Relaxed surfaces of CdZn4Se5 (I-4m2)

Miller indices refer to the conventional cell with roughly a = 4.1 Å, c = 29.3 Å. A slab's termination, or an adsorbate's site, needn't be the most stable one. Unless it was free, the lattice is the bulk crystal's, which may come from another functional.

A (1 1 10) slab (6 Cd, 30 Se and 24 Zn atoms), relaxed in r2SCAN+rVV10:
60
Lattice="5.711 0 0 0 20.2973 0 0 0 24.8453" pbc="T T F"
Se 1.558 0.046 6.9
Se 1.265 4.501 7.192
Se 1.432 16.319 7.161
Se 1.385 8.405 7.299
Se 1.406 12.354 7.285
Cd 2.52 2.309 7.683
Zn 2.559 18.342 7.731
Zn 2.496 6.401 7.933
Zn 2.547 14.348 7.904
Zn 2.528 10.375 7.973
Cd 0.139 0.233 9.093
Zn 0.114 16.324 9.198
Se 4.414 18.335 9.242
Zn 0.085 4.399 9.308
Zn 0.073 8.368 9.338
Zn 0.101 12.348 9.329
Se 4.385 14.344 9.437
Se 4.385 2.397 9.471
Se 4.337 6.378 9.464
Se 4.366 10.365 9.502
Se 1.529 16.319 11.237
Se 1.485 0.394 11.399
Se 1.493 4.363 11.358
Se 1.479 8.355 11.394
Se 1.496 12.34 11.389
Zn 2.947 14.325 11.449
Cd 2.958 18.521 11.439
Zn 2.938 2.367 11.47
Zn 2.914 6.363 11.476
Zn 2.924 10.344 11.507
Zn 0.069 4.35 13.338
Zn 0.091 0.369 13.396
Zn 0.059 8.331 13.369
Zn 0.083 12.327 13.375
Se 4.34 14.299 13.446
Cd 0.102 16.47 13.406
Se 4.351 2.354 13.457
Se 4.335 6.339 13.451
Se 4.349 10.331 13.487
Se 4.385 18.673 13.608
Se 1.51 4.329 15.343
Se 1.529 0.35 15.408
Se 1.481 8.316 15.381
Se 1.53 12.297 15.374
Zn 2.957 2.346 15.517
Zn 2.929 6.326 15.507
Zn 2.941 10.295 15.537
Se 1.558 16.656 15.603
Zn 2.969 18.668 15.647
Cd 2.994 14.461 15.753
Zn 5.402 0.346 16.942
Zn 5.384 4.319 16.872
Zn 5.352 8.293 16.913
Zn 5.415 16.65 17.114
Cd 5.376 12.385 17.163
Se 4.241 6.289 17.547
Se 4.262 2.34 17.56
Se 4.121 10.193 17.654
Se 4.287 18.673 17.684
Se 4.413 14.648 17.945

A (100) slab (6 Cd, 30 Se and 24 Zn atoms), relaxed in r2SCAN+rVV10:
60
Lattice="4.0383 0 0 0 28.8537 0 0 0 24.4757" pbc="T T F"
Se 2.019 1.795 6.925
Se 2.019 12.736 6.889
Se 2.019 24.359 7.031
Se 2.019 7.295 7.056
Se 2.019 18.84 7.109
Cd 0 0.377 7.6
Zn 0 6.198 7.705
Zn 0 11.699 7.654
Zn 0 23.284 7.711
Zn 0 17.756 7.78
Zn 2.019 2.974 9.029
Cd 2.019 14.275 9.002
Zn 2.019 25.719 9.042
Zn 2.019 8.543 9.134
Se 0 27.13 9.1
Se 0 4.372 9.244
Zn 2.019 20.109 9.178
Se 0 9.945 9.288
Se 0 15.934 9.327
Se 0 21.509 9.312
Se 2.019 1.565 11.079
Se 2.019 7.166 11.199
Se 2.019 12.725 11.186
Se 2.019 18.737 11.244
Se 2.019 24.392 11.151
Cd 0 28.736 11.223
Zn 0 5.756 11.274
Zn 0 11.339 11.316
Zn 0 22.985 11.282
Zn 0 17.331 11.369
Zn 2.019 2.904 13.107
Se 0 4.31 13.232
Zn 2.019 8.558 13.193
Zn 2.019 20.183 13.202
Zn 2.019 25.766 13.159
Se 0 9.965 13.325
Cd 2.019 14.309 13.252
Se 0 21.593 13.277
Se 0 27.152 13.289
Se 0 15.992 13.396
Se 2.019 1.507 15.148
Se 2.019 7.082 15.163
Se 2.019 18.798 15.232
Se 2.019 24.372 15.188
Zn 0 5.682 15.298
Zn 0 22.97 15.342
Zn 0 11.293 15.434
Se 2.019 12.703 15.376
Zn 0 17.401 15.447
Cd 0 28.702 15.474
Zn 2.019 3.329 16.696
Zn 2.019 8.857 16.765
Zn 2.019 20.625 16.771
Zn 2.019 26.126 16.822
Cd 2.019 14.804 16.876
Se 0 4.413 17.367
Se 0 9.932 17.445
Se 0 21.722 17.42
Se 0 16.222 17.551
Se 0 27.163 17.587

A (001) slab (2 Cd, 10 Se and 8 Zn atoms), relaxed in r2SCAN+rVV10 with the first 8 atoms held:
20
Lattice="5.711 0 0 0 5.711 0 0 0 28.8069" pbc="T T F"
Zn 0 0 12.744
Zn 2.856 2.856 12.744
Se 1.428 1.428 14.132
Se 4.283 4.283 14.132
Zn 2.856 0 15.521
Zn 0 2.856 15.521
Se 4.283 1.428 16.901
Se 1.428 4.283 16.901
Zn 0 0 8.386
Se 1.587 1.587 8.499
Se 4.124 4.124 8.499
Zn 2.856 0 9.941
Zn 0 2.856 9.94
Se 4.291 1.42 11.354
Se 1.42 4.291 11.354
Cd 0 0 18.58
Cd 2.856 2.856 18.58
Se 1.588 1.268 20.298
Se 4.123 4.443 20.298
Zn 0 2.856 20.4

A (101) slab (3 Cd, 15 Se and 12 Zn atoms), relaxed in r2SCAN+rVV10 with the first 10 atoms held:
30
Lattice="4.0383 0 0 -2.0191 14.5675 0 0 0 25.7629" pbc="T T F"
Cd 2.019 14.008 11.189
Se 2.019 1.092 11.421
Zn 0 5.209 11.997
Se 2.019 6.584 12.189
Zn 0 10.709 12.767
Se 2.019 12.076 12.958
Zn 2.019 2.179 13.611
Se 0 3.555 13.804
Zn 2.019 7.679 14.381
Se 0 9.053 14.574
Se 2.019 1.912 7.253
Cd 0 0.468 7.726
Se 2.019 7.246 8.028
Zn 0 6.068 8.512
Se 2.019 12.638 8.741
Zn 0 11.477 9.304
Zn 2.019 2.717 9.566
Se 0 4.082 9.827
Zn 2.019 8.123 10.299
Se 0 9.536 10.581
Se 2.019 0.424 15.287
Cd 2.019 13.268 15.429
Zn 0 4.592 16.09
Se 2.019 5.966 16.109
Zn 0 10.228 16.907
Zn 2.019 1.997 17.092
Se 2.019 11.53 17.259
Se 0 2.986 17.895
Zn 2.019 7.575 17.913
Se 0 8.511 18.683

A (001) slab (2 Cd, 10 Se and 8 Zn atoms), relaxed in r2SCAN+rVV10 with the first 6 atoms held:
20
Lattice="5.711 0 0 0 5.711 0 0 0 28.8069" pbc="T T F"
Zn 0 0 12.744
Zn 2.856 2.856 12.744
Se 1.428 1.428 14.123
Se 4.283 4.283 14.123
Cd 2.856 0 15.791
Cd 0 2.856 15.791
Zn 0 0 8.387
Se 1.587 1.587 8.495
Se 4.124 4.124 8.495
Zn 2.856 0 9.939
Zn 0 2.856 9.938
Se 4.291 1.421 11.353
Se 1.42 4.29 11.353
Se 4.29 1.434 17.459
Se 1.421 4.277 17.459
Zn 0 0 18.865
Zn 2.856 2.856 18.864
Se 1.587 1.269 20.308
Se 4.124 4.442 20.308
Zn 0 2.856 20.405
